Relaxed structures from a DFT study of Rh on Al's site in Al2O3 (R-3c)

They can include metastable forms and reference structures, such as a clean host or a free molecule. Learned potentials proposed many of the starting structures, and made any amorphous part.

A periodic cell (Al75O114Rh, charge +1, net moment 1 μB), relaxed in HSE06:
190
Lattice="4.7596 10.9917 -4.3321 7.1393 -9.6178 -4.3321 -11.8989 -1.374 -4.3321" pbc="T T T"
Al 0.043 -0.002 -11.049
Al 0.017 -2.756 -10.564
Al -2.38 1.393 -10.564
Al 2.389 1.383 -10.587
O -3.111 -2.86 -9.756
O -0.726 -1.265 -9.756
O -3.3 0.003 -9.756
O -3.112 -5.389 -9.747
O -0.924 -4.125 -9.744
O 1.658 -2.86 -9.745
O 4.035 -1.261 -9.747
O 1.465 0 -9.747
O 6.223 0.001 -9.744
O -0.724 1.262 -9.745
O 4.036 1.263 -9.746
O -3.111 2.866 -9.745
O 1.654 2.862 -9.746
O -0.922 4.122 -9.749
O -3.107 5.384 -9.75
Al -4.762 -5.5 -8.9
Al 0.002 -5.5 -8.904
Al -2.379 -1.374 -8.908
Al 2.386 -1.374 -8.9
Al 7.083 -1.4 -8.898
Al -4.761 2.753 -8.9
Al 0.004 2.752 -8.904
Al 4.758 2.753 -8.903
Al -2.381 6.868 -8.909
Rh 9.519 0.001 -8.49
Al -4.745 -8.241 -8.42
Al -2.377 -4.123 -8.414
Al 2.38 -4.123 -8.423
Al -4.762 -0.001 -8.414
Al 0.001 0.003 -8.414
Al 4.751 0.011 -8.42
Al -2.378 4.123 -8.423
Al 2.38 4.121 -8.425
Al -4.751 8.246 -8.426
O -3.828 -9.617 -7.578
O -1.648 -8.356 -7.58
O -6.404 -8.349 -7.579
O -4.027 -6.756 -7.581
O 0.73 -6.759 -7.582
O -6.215 -5.494 -7.582
O -1.456 -5.497 -7.581
O 3.304 -5.495 -7.584
O -4.03 -4.233 -7.583
O 0.73 -4.234 -7.583
O 5.488 -4.231 -7.582
O -6.411 -2.636 -7.584
O -1.65 -2.634 -7.586
O 3.107 -2.635 -7.582
O 7.862 -2.626 -7.589
O -3.835 -1.375 -7.586
O 0.922 -1.373 -7.583
O 5.674 -1.372 -7.579
O 10.457 -1.433 -7.562
O -6.412 -0.112 -7.581
O -1.652 -0.112 -7.586
O 3.106 -0.11 -7.581
O 7.811 -0.094 -7.562
O -4.03 1.485 -7.583
O 0.73 1.488 -7.581
O 5.484 1.493 -7.578
O 10.293 1.528 -7.562
O -6.217 2.745 -7.581
O -1.456 2.749 -7.583
O 8.074 2.749 -7.589
O 3.301 2.751 -7.58
O -4.03 4.008 -7.582
O 0.73 4.012 -7.582
O 5.491 4.01 -7.581
O -6.407 5.599 -7.579
O -1.652 5.608 -7.584
O 3.115 5.608 -7.583
O -3.838 6.869 -7.582
O 0.927 6.872 -7.579
O -6.416 8.122 -7.589
O -1.651 8.131 -7.582
O -4.032 9.728 -7.581
Al -7.137 -6.86 -6.737
Al -2.376 -6.869 -6.739
Al 2.379 -6.864 -6.743
Al 4.751 -2.75 -6.738
Al 9.497 -2.783 -6.717
Al -4.761 -2.748 -6.745
Al 0.002 -2.749 -6.745
Al -7.14 1.372 -6.739
Al -2.379 1.376 -6.745
Al 2.378 1.376 -6.739
Al 7.121 1.412 -6.717
Al -4.752 5.489 -6.737
Al -0.004 5.493 -6.743
Al 4.771 5.493 -6.74
Al -2.387 9.61 -6.74
Al 2.341 -9.611 -6.281
Al -4.758 -5.497 -6.257
Al 0.001 -5.496 -6.259
Al 4.761 -5.487 -6.264
Al -7.14 -1.374 -6.259
Al -2.379 -1.374 -6.265
Al 2.381 -1.372 -6.257
Al -9.516 2.736 -6.255
Al -4.76 2.748 -6.257
Al 0.001 2.749 -6.259
Al 4.748 2.752 -6.255
Al 2.394 6.833 -6.281
Al -2.387 6.867 -6.264
Al 7.147 6.865 -6.264
Al 7.124 -1.384 -6.232
O 4.036 -9.686 -5.453
O 1.612 8.338 -5.453
O 3.872 9.592 -5.453
O 1.651 -8.131 -5.416
O 6.409 -8.136 -5.412
O -0.921 -6.868 -5.414
O 3.835 -6.857 -5.419
O -3.108 -5.608 -5.416
O 1.651 -5.607 -5.416
O 6.41 -5.611 -5.415
O -5.487 -4.011 -5.416
O -0.726 -4.009 -5.42
O 4.031 -4.008 -5.418
O 6.214 -2.753 -5.413
O -8.061 -2.748 -5.416
O -3.301 -2.747 -5.418
O 1.458 -2.746 -5.416
O -10.246 -1.486 -5.416
O -5.488 -1.488 -5.42
O -0.729 -1.486 -5.418
O 4.032 -1.485 -5.417
O -7.866 0.111 -5.414
O -3.108 0.111 -5.418
O 1.652 0.113 -5.416
O 6.409 0.116 -5.413
O -10.443 1.37 -5.414
O -5.682 1.374 -5.416
O -0.924 1.376 -5.42
O 3.835 1.376 -5.414
O -7.867 2.634 -5.414
O -3.109 2.636 -5.416
O 1.65 2.636 -5.414
O 6.408 2.642 -5.415
O -5.488 4.234 -5.416
O -0.729 4.234 -5.416
O 4.029 4.238 -5.414
O -3.303 5.495 -5.418
O 1.457 5.495 -5.416
O 6.215 5.498 -5.415
O -0.738 6.75 -5.419
O 4.029 6.762 -5.412
O 6.423 8.352 -5.419
Al 4.766 -8.182 -4.566
Al -2.378 -4.124 -4.591
Al 2.383 -4.121 -4.577
Al -9.513 -0.001 -4.571
Al -4.762 0.001 -4.591
Al 0.002 0.003 -4.591
Al 4.756 0.001 -4.572
Al -2.381 4.124 -4.577
Al 2.377 4.118 -4.571
Al 4.811 8.208 -4.566
Al 2.375 -6.863 -4.094
Al -4.768 -2.757 -4.103
Al 0.013 -2.75 -4.103
Al 4.759 -2.747 -4.091
Al -7.14 1.375 -4.093
Al -2.383 1.386 -4.103
Al 2.382 1.375 -4.093
Al -0.002 5.488 -4.094
Al 4.755 5.482 -4.087
O 3.111 -5.384 -3.25
O -1.646 -2.865 -3.261
O 3.109 -2.861 -3.252
O -4.038 -1.263 -3.261
O -6.22 -0.005 -3.251
O -1.454 0.007 -3.261
O 3.301 0 -3.25
O 0.726 1.268 -3.251
O 0.925 -4.121 -3.25
O 0.725 -1.259 -3.246
O -4.031 1.258 -3.246
O -1.652 2.861 -3.25
O 3.107 2.858 -3.248
O 0.922 4.124 -3.248
O 3.105 5.376 -3.246
Al -2.38 -1.374 -2.521
Al 2.385 -1.376 -2.411
Al -0.003 2.759 -2.408
Al 0.026 0.031 -1.949

A periodic cell (Al75O114Rh), relaxed in HSE06:
190
Lattice="4.7596 10.9917 -4.3321 7.1393 -9.6178 -4.3321 -11.8989 -1.374 -4.3321" pbc="T T T"
Al 0.021 0.002 -11.062
Al 0.002 -2.759 -10.578
Al -2.371 1.381 -10.578
Al 2.384 1.379 -10.589
O -3.108 -2.863 -9.752
O -0.726 -1.26 -9.752
O 4.028 -1.262 -9.75
O -3.305 0.001 -9.752
O 6.213 0.002 -9.751
O -3.109 -5.388 -9.748
O -0.918 -4.134 -9.73
O 1.653 -2.862 -9.746
O 1.462 0.001 -9.748
O -0.72 1.272 -9.73
O 4.03 1.263 -9.746
O -3.107 2.862 -9.746
O 1.654 2.863 -9.746
O -0.92 4.127 -9.745
O -3.107 5.384 -9.748
Al -4.76 -5.495 -8.904
Al 0.003 -5.502 -8.901
Al -2.38 -1.374 -8.918
Al 2.379 -1.375 -8.904
Al 7.113 -1.38 -8.892
Al -4.758 2.748 -8.904
Al 4.758 2.75 -8.903
Al 0.004 2.753 -8.901
Al -2.38 6.869 -8.906
Rh 9.519 0 -8.506
Al -4.754 -8.241 -8.42
Al -2.375 -4.124 -8.422
Al 2.379 -4.124 -8.424
Al -4.763 -0.004 -8.422
Al -0.001 0.005 -8.422
Al 4.754 0.003 -8.42
Al -2.377 4.121 -8.424
Al 2.38 4.122 -8.425
Al -4.758 8.243 -8.425
O -3.825 -9.611 -7.578
O -1.646 -8.354 -7.579
O -6.407 -8.327 -7.583
O -4.028 -6.755 -7.581
O 0.73 -6.759 -7.581
O -6.215 -5.49 -7.581
O -1.456 -5.499 -7.577
O 3.303 -5.495 -7.582
O -4.029 -4.233 -7.583
O 0.731 -4.236 -7.579
O 5.487 -4.236 -7.581
O -6.414 -2.637 -7.579
O -1.65 -2.635 -7.585
O 3.103 -2.638 -7.581
O 7.865 -2.636 -7.586
O -3.836 -1.376 -7.585
O 0.921 -1.373 -7.583
O 5.656 -1.385 -7.583
O -6.413 -0.111 -7.577
O -1.652 -0.112 -7.585
O 3.105 -0.111 -7.581
O -4.031 1.484 -7.583
O 0.731 1.488 -7.577
O 5.476 1.493 -7.578
O -6.215 2.744 -7.581
O 8.064 2.75 -7.586
O -1.456 2.751 -7.579
O 3.299 2.751 -7.58
O -4.026 4.006 -7.581
O 0.729 4.011 -7.581
O 5.489 4.011 -7.582
O -6.388 5.59 -7.583
O -1.652 5.608 -7.582
O 3.113 5.605 -7.584
O -3.835 6.869 -7.581
O 0.923 6.862 -7.592
O -6.41 8.129 -7.586
O -1.65 8.131 -7.583
O -4.03 9.729 -7.582
O 10.499 -1.463 -7.549
O 7.762 -0.117 -7.549
O 10.296 1.58 -7.549
Al -7.138 -6.861 -6.739
Al -2.378 -6.869 -6.738
Al 2.381 -6.867 -6.74
Al 4.751 -2.752 -6.739
Al 9.511 -2.766 -6.73
Al -4.76 -2.748 -6.744
Al 0.001 -2.749 -6.744
Al -7.139 1.372 -6.738
Al -2.379 1.375 -6.744
Al 2.379 1.375 -6.738
Al 7.128 1.391 -6.73
Al -4.752 5.491 -6.739
Al -0.003 5.495 -6.74
Al 4.767 5.494 -6.739
Al -2.384 9.612 -6.739
Al 2.352 -9.611 -6.277
Al -4.758 -5.495 -6.258
Al 0.001 -5.497 -6.257
Al 4.76 -5.493 -6.259
Al -7.14 -1.374 -6.257
Al -2.38 -1.374 -6.268
Al 2.379 -1.374 -6.258
Al -9.516 2.742 -6.257
Al -4.759 2.746 -6.258
Al 0.001 2.749 -6.257
Al 4.753 2.749 -6.257
Al 2.388 6.842 -6.277
Al -2.382 6.869 -6.259
Al 7.142 6.868 -6.259
Al 7.129 -1.37 -6.246
O 4.022 -9.664 -5.48
O 1.599 8.315 -5.48
O 3.898 9.593 -5.48
O 1.645 -8.128 -5.419
O 6.414 -8.129 -5.419
O -0.922 -6.869 -5.413
O 3.836 -6.861 -5.415
O -3.107 -5.608 -5.417
O 1.651 -5.607 -5.415
O 6.413 -5.605 -5.418
O -5.488 -4.01 -5.417
O -0.727 -4.011 -5.42
O 4.03 -4.009 -5.416
O -8.06 -2.748 -5.415
O -3.303 -2.748 -5.422
O 1.457 -2.749 -5.417
O 6.214 -2.748 -5.414
O -10.241 -1.483 -5.419
O -5.489 -1.487 -5.42
O -0.728 -1.487 -5.422
O 4.026 -1.487 -5.413
O -7.867 0.111 -5.413
O -3.108 0.112 -5.422
O 1.651 0.113 -5.417
O 6.398 0.114 -5.398
O -10.44 1.374 -5.414
O -5.682 1.373 -5.417
O -0.922 1.375 -5.42
O 3.833 1.375 -5.414
O -7.866 2.632 -5.414
O -3.108 2.636 -5.417
O 1.65 2.636 -5.413
O 6.408 2.639 -5.415
O -5.485 4.23 -5.413
O -0.729 4.233 -5.415
O 4.031 4.233 -5.414
O -3.302 5.495 -5.416
O 1.457 5.489 -5.419
O 6.218 5.493 -5.418
O -0.736 6.752 -5.415
O 4.032 6.754 -5.419
O 6.419 8.352 -5.415
Al 4.768 -8.218 -4.56
Al -2.379 -4.121 -4.586
Al 2.381 -4.122 -4.573
Al -9.516 0.001 -4.571
Al -4.759 -0.001 -4.586
Al -0.001 0 -4.586
Al 4.753 0 -4.569
Al -2.38 4.122 -4.573
Al 2.379 4.119 -4.571
Al 4.778 8.224 -4.56
Al 2.379 -6.868 -4.093
Al -4.762 -2.753 -4.099
Al 0.006 -2.748 -4.099
Al 4.759 -2.746 -4.092
Al -7.139 1.374 -4.093
Al -2.382 1.379 -4.099
Al 2.38 1.374 -4.093
Al -0.001 5.494 -4.093
Al 4.76 5.489 -4.088
O 0.923 -4.121 -3.25
O -1.651 -2.865 -3.268
O 3.109 -2.861 -3.25
O -4.035 -1.26 -3.268
O 0.735 -1.258 -3.259
O -6.221 -0.003 -3.252
O -1.453 0.003 -3.268
O -4.037 1.266 -3.259
O 0.729 1.267 -3.252
O -1.652 2.859 -3.25
O 3.108 -5.382 -3.249
O 3.301 0 -3.249
O 3.108 2.855 -3.247
O 0.922 4.122 -3.25
O 3.109 5.37 -3.246
Al -2.38 -1.374 -2.462
Al 2.382 -1.377 -2.408
Al -0.002 2.755 -2.406
Al 0.02 0.021 -1.944

A periodic cell (Al75O114Rh), relaxed in HSE06:
190
Lattice="4.7596 10.9917 -4.3321 7.1393 -9.6178 -4.3321 -11.8989 -1.374 -4.3321" pbc="T T T"
Al 0 -0.001 -11.084
Al 0.003 -2.753 -10.597
Al -2.377 1.379 -10.597
Al 2.382 1.373 -10.592
O -3.114 -5.387 -9.751
O -0.924 -4.129 -9.758
O -3.109 -2.865 -9.766
O -0.724 -1.26 -9.766
O -3.306 0.003 -9.766
O 1.463 -0.004 -9.751
O -0.722 1.264 -9.758
O 1.65 -2.86 -9.749
O 4.033 -1.262 -9.748
O 6.217 0.001 -9.75
O 4.031 1.262 -9.748
O -3.108 2.859 -9.749
O 1.652 2.854 -9.748
O -0.924 4.119 -9.749
O -3.112 5.38 -9.747
Al -2.38 -1.374 -8.961
Al -4.767 -5.499 -8.905
Al 0.001 -5.496 -8.906
Al 2.386 -1.379 -8.905
Al 7.139 -1.375 -8.91
Al -0.001 2.748 -8.906
Al 4.759 2.748 -8.906
Al -4.758 2.756 -8.905
Al -2.388 6.866 -8.904
Al -4.759 -8.245 -8.425
Al -2.389 -4.15 -8.443
Al 2.381 -4.123 -8.424
Al -4.779 0.022 -8.443
Al 0.029 0.005 -8.443
Al 4.76 0.001 -8.425
Al 9.519 0 -8.435
Al -2.38 4.123 -8.424
Al 2.378 4.115 -8.424
Al -4.759 8.245 -8.424
O -3.836 -9.619 -7.584
O -6.411 -8.356 -7.584
O -1.653 -8.357 -7.581
O -4.032 -6.761 -7.582
O 0.726 -6.757 -7.58
O -6.218 -5.499 -7.585
O -1.459 -5.503 -7.585
O 3.303 -5.492 -7.578
O -4.032 -4.238 -7.585
O 0.735 -4.239 -7.581
O 5.49 -4.233 -7.582
O -1.599 -2.676 -7.646
O -6.418 -2.639 -7.581
O 3.112 -2.635 -7.585
O 7.867 -2.637 -7.587
O -3.898 -1.399 -7.646
O 0.927 -1.373 -7.585
O 5.682 -1.374 -7.584
O 10.442 -1.374 -7.589
O -6.416 -0.107 -7.585
O 3.112 -0.112 -7.582
O 7.868 -0.113 -7.589
O -1.642 -0.047 -7.646
O -4.034 1.489 -7.585
O 0.736 1.487 -7.585
O 5.488 1.487 -7.585
O 10.248 1.486 -7.589
O 3.304 2.747 -7.581
O 8.062 2.749 -7.587
O -6.219 2.75 -7.582
O -1.456 2.755 -7.581
O -4.033 4.012 -7.585
O 0.729 4.007 -7.58
O 5.488 4.01 -7.58
O -6.41 5.608 -7.584
O -1.655 5.606 -7.578
O 3.109 5.602 -7.582
O -3.838 6.87 -7.582
O 0.918 6.857 -7.564
O -6.409 8.131 -7.587
O -1.653 8.131 -7.58
O -4.03 9.73 -7.58
Al 9.519 -2.748 -6.752
Al 7.14 1.374 -6.752
Al -7.14 -6.87 -6.74
Al -2.382 -6.874 -6.737
Al 2.377 -6.864 -6.735
Al -4.777 -2.767 -6.726
Al 0.026 -2.754 -6.726
Al 4.76 -2.749 -6.74
Al -7.141 1.377 -6.737
Al -2.387 1.399 -6.726
Al 2.384 1.374 -6.737
Al -4.759 5.496 -6.74
Al -0.003 5.49 -6.735
Al 4.759 5.495 -6.738
Al -2.38 9.618 -6.738
Al 2.381 -9.613 -6.256
Al -4.76 -5.502 -6.255
Al -0.002 -5.498 -6.259
Al 4.76 -5.497 -6.258
Al -7.14 -1.372 -6.259
Rh -2.38 -1.374 -6.34
Al 2.385 -1.372 -6.255
Al 7.134 -1.374 -6.265
Al -9.521 2.746 -6.26
Al 0.002 2.747 -6.259
Al -4.764 2.751 -6.255
Al 4.76 2.75 -6.26
Al -2.379 6.87 -6.258
Al 2.375 6.868 -6.256
Al 7.139 6.87 -6.258
O 4.033 -9.73 -5.419
O 1.649 -8.131 -5.411
O 6.412 -8.133 -5.417
O -0.922 -6.872 -5.416
O 3.837 -6.867 -5.413
O -3.109 -5.622 -5.413
O 1.65 -5.61 -5.414
O 6.41 -5.61 -5.416
O -5.511 -4.027 -5.417
O -0.727 -4.01 -5.419
O 4.036 -4.011 -5.415
O -3.36 -2.837 -5.383
O 1.483 -2.76 -5.416
O -8.063 -2.746 -5.414
O 6.217 -2.747 -5.417
O -10.246 -1.484 -5.411
O -5.489 -1.488 -5.419
O -0.623 -1.492 -5.383
O 4.034 -1.486 -5.416
O -7.87 0.113 -5.416
O 1.664 0.118 -5.413
O 6.405 0.116 -5.426
O -3.156 0.206 -5.383
O -10.442 1.374 -5.416
O -5.694 1.381 -5.413
O -0.923 1.375 -5.419
O 3.842 1.377 -5.416
O -7.873 2.638 -5.416
O 1.653 2.637 -5.415
O 6.411 2.642 -5.419
O -3.111 2.664 -5.417
O -5.49 4.236 -5.416
O -0.726 4.234 -5.414
O 4.031 4.234 -5.416
O -3.304 5.501 -5.415
O 1.458 5.493 -5.411
O 6.216 5.497 -5.416
O -0.731 6.756 -5.413
O 4.03 6.757 -5.417
O 1.65 8.357 -5.419
O 6.413 8.354 -5.413
O 3.837 9.616 -5.419
Al 4.759 -8.243 -4.578
Al -2.372 -4.141 -4.564
Al 2.387 -4.127 -4.572
Al -9.519 0 -4.573
Al -4.78 0.003 -4.564
Al 0.013 0.016 -4.564
Al 4.759 -0.001 -4.574
Al -2.379 4.131 -4.572
Al 2.38 4.121 -4.573
Al 4.761 8.244 -4.578
Al 2.378 -6.871 -4.092
Al -4.762 -2.759 -4.08
Al 0.01 -2.745 -4.08
Al 4.758 -2.749 -4.092
Al -7.144 1.378 -4.092
Al -2.388 1.381 -4.08
Al 2.386 1.376 -4.092
Al 0.001 5.495 -4.092
Al 4.759 5.496 -4.093
O -1.652 -2.864 -3.253
O -4.034 -1.26 -3.253
O -1.454 0.001 -3.253
O 3.107 5.383 -3.252
O 3.108 -5.386 -3.25
O 0.924 -4.124 -3.247
O 3.112 -2.863 -3.246
O 0.742 -1.26 -3.232
O -6.222 0.002 -3.25
O 3.305 0.001 -3.248
O -4.039 1.272 -3.232
O 0.733 1.265 -3.25
O -1.651 2.862 -3.247
O 3.108 2.862 -3.249
O 0.922 4.121 -3.248
Al -2.38 -1.374 -2.42
Al 2.386 -1.374 -2.403
Al 0 2.748 -2.406
Al 0.004 -0.004 -1.924

A periodic cell (Al75O114Rh, charge -1, net moment 1 μB), relaxed in HSE06:
190
Lattice="4.7596 10.9917 -4.3321 7.1393 -9.6178 -4.3321 -11.8989 -1.374 -4.3321" pbc="T T T"
Al -0.001 0.003 -11.095
Al -0.001 -2.747 -10.596
Al -2.372 1.373 -10.596
Al 2.386 1.373 -10.597
O -3.112 -5.385 -9.751
O -0.917 -4.136 -9.772
O -3.099 -2.855 -9.762
O -0.715 -1.254 -9.788
O -3.318 0.002 -9.787
O 1.474 -0.003 -9.759
O -0.687 1.298 -9.823
O -3.107 2.854 -9.75
O 1.659 2.85 -9.751
O -0.928 4.122 -9.751
O 1.65 -2.86 -9.75
O 4.032 -1.261 -9.746
O 6.217 0.001 -9.749
O 4.033 1.262 -9.749
O -3.127 5.368 -9.743
Al -4.762 -5.497 -8.9
Al 0 -5.493 -8.906
Al 2.385 -1.378 -8.902
Al 7.138 -1.375 -8.904
Al -2.362 -1.343 -8.898
Al 4.76 2.749 -8.906
Al -4.759 2.75 -8.902
Al 0 2.752 -8.916
Al -2.409 6.855 -8.903
Al 0.035 0.021 -8.467
Al -4.76 -8.244 -8.427
Al -2.384 -4.13 -8.439
Al 2.378 -4.121 -8.42
Al -4.774 0.013 -8.443
Al 4.763 0.001 -8.424
Al 9.518 -0.001 -8.44
Al -2.381 4.117 -8.42
Al 2.377 4.112 -8.426
Al -4.762 8.248 -8.426
O -1.619 0.059 -7.799
O -1.578 -2.684 -7.669
O -3.915 -1.389 -7.66
O -3.825 -9.62 -7.601
O -6.416 -8.352 -7.596
O -1.649 -8.355 -7.583
O -4.033 -6.765 -7.583
O 0.726 -6.755 -7.58
O -6.221 -5.506 -7.591
O -1.46 -5.502 -7.587
O 3.302 -5.488 -7.574
O -4.036 -4.245 -7.587
O 0.735 -4.236 -7.579
O 5.491 -4.233 -7.578
O -6.414 -2.637 -7.579
O 3.116 -2.634 -7.585
O 7.869 -2.636 -7.581
O 0.933 -1.364 -7.589
O 5.683 -1.374 -7.583
O 10.443 -1.375 -7.595
O -6.42 -0.104 -7.588
O 3.117 -0.11 -7.581
O 7.866 -0.113 -7.594
O -4.04 1.492 -7.586
O 0.75 1.496 -7.597
O 5.49 1.49 -7.587
O 10.247 1.487 -7.603
O 3.307 2.747 -7.582
O -6.221 2.751 -7.581
O -1.45 2.763 -7.583
O 8.06 2.751 -7.593
O -4.037 4.013 -7.586
O 0.73 4.006 -7.579
O 5.487 4.013 -7.58
O -6.411 5.608 -7.586
O -1.666 5.599 -7.565
O 3.106 5.597 -7.58
O -3.845 6.869 -7.581
O -6.408 8.132 -7.595
O -1.661 8.124 -7.571
O -4.025 9.729 -7.582
O 0.905 6.835 -7.519
Al -2.371 1.352 -6.754
Al 7.144 1.374 -6.75
Al -7.141 -6.872 -6.739
Al -2.384 -6.872 -6.737
Al 2.375 -6.862 -6.733
Al -4.746 -2.752 -6.711
Al 0.003 -2.735 -6.727
Al 4.763 -2.746 -6.735
Al 9.522 -2.742 -6.744
Al -7.139 1.376 -6.737
Al 2.386 1.374 -6.738
Al -4.763 5.493 -6.737
Al -0.011 5.477 -6.722
Al 4.755 5.496 -6.739
Al -2.377 9.617 -6.738
Al 2.382 -9.612 -6.261
Al -0.004 -5.489 -6.26
Al 4.762 -5.496 -6.258
Al -7.134 -1.378 -6.26
Rh -2.369 -1.369 -6.286
Al 2.381 -1.376 -6.254
Al 7.146 -1.368 -6.254
Al -4.749 2.744 -6.252
Al -0.001 2.742 -6.268
Al 4.761 2.75 -6.26
Al -9.52 2.75 -6.258
Al -2.38 6.87 -6.255
Al 2.364 6.864 -6.255
Al 7.133 6.866 -6.259
Al -4.768 -5.488 -6.249
O 4.032 -9.73 -5.423
O 1.647 -8.131 -5.409
O 6.413 -8.132 -5.421
O -0.918 -6.871 -5.417
O 3.837 -6.864 -5.414
O -3.112 -5.645 -5.409
O 1.65 -5.611 -5.412
O 6.414 -5.609 -5.419
O -5.575 -4.055 -5.421
O -0.731 -4.013 -5.415
O 4.042 -4.012 -5.413
O 1.5 -2.772 -5.419
O -8.072 -2.746 -5.411
O 6.22 -2.745 -5.416
O -10.246 -1.482 -5.411
O -5.498 -1.489 -5.413
O -0.567 -1.497 -5.357
O 4.034 -1.487 -5.415
O -7.87 0.111 -5.418
O 1.673 0.122 -5.412
O 6.394 0.119 -5.438
O -3.167 0.257 -5.36
O -10.439 1.375 -5.419
O -5.697 1.382 -5.41
O -0.915 1.373 -5.428
O 3.844 1.379 -5.416
O -7.874 2.638 -5.415
O 1.653 2.637 -5.417
O 6.407 2.645 -5.42
O -3.104 2.685 -5.419
O -5.488 4.235 -5.416
O -0.723 4.232 -5.409
O 4.029 4.232 -5.415
O -3.307 5.506 -5.41
O 1.459 5.487 -5.396
O 6.212 5.493 -5.416
O -0.738 6.753 -5.399
O 4.026 6.754 -5.418
O 6.412 8.35 -5.412
O 1.648 8.356 -5.415
O 3.835 9.614 -5.423
O -3.461 -2.967 -5.34
Al 4.758 -8.243 -4.58
Al -2.386 -4.148 -4.566
Al 2.392 -4.128 -4.573
Al -9.517 0.002 -4.577
Al -4.772 -0.007 -4.569
Al 0.014 0.015 -4.568
Al 4.763 -0.002 -4.572
Al -2.379 4.134 -4.573
Al 2.38 4.118 -4.57
Al 4.758 8.242 -4.579
Al 2.377 -6.871 -4.093
Al -4.771 -2.794 -4.075
Al 0.012 -2.741 -4.082
Al 4.765 -2.746 -4.085
Al -7.139 1.379 -4.093
Al -2.397 1.389 -4.093
Al 2.389 1.374 -4.094
Al 0.005 5.495 -4.085
Al 4.758 5.495 -4.092
O 3.106 -5.387 -3.25
O -1.657 -2.87 -3.251
O -4.04 -1.267 -3.253
O -1.452 0.005 -3.253
O 0.736 1.266 -3.251
O 3.107 5.382 -3.251
O 0.924 -4.124 -3.246
O 3.115 -2.865 -3.242
O 0.75 -1.261 -3.216
O -6.223 0.002 -3.248
O 3.305 0 -3.248
O -4.044 1.278 -3.218
O -1.65 2.863 -3.248
O 3.109 2.861 -3.249
O 0.922 4.119 -3.244
Al -2.383 -1.376 -2.432
Al 2.389 -1.375 -2.4
Al 0 2.745 -2.407
Al 0.003 -0.007 -1.929
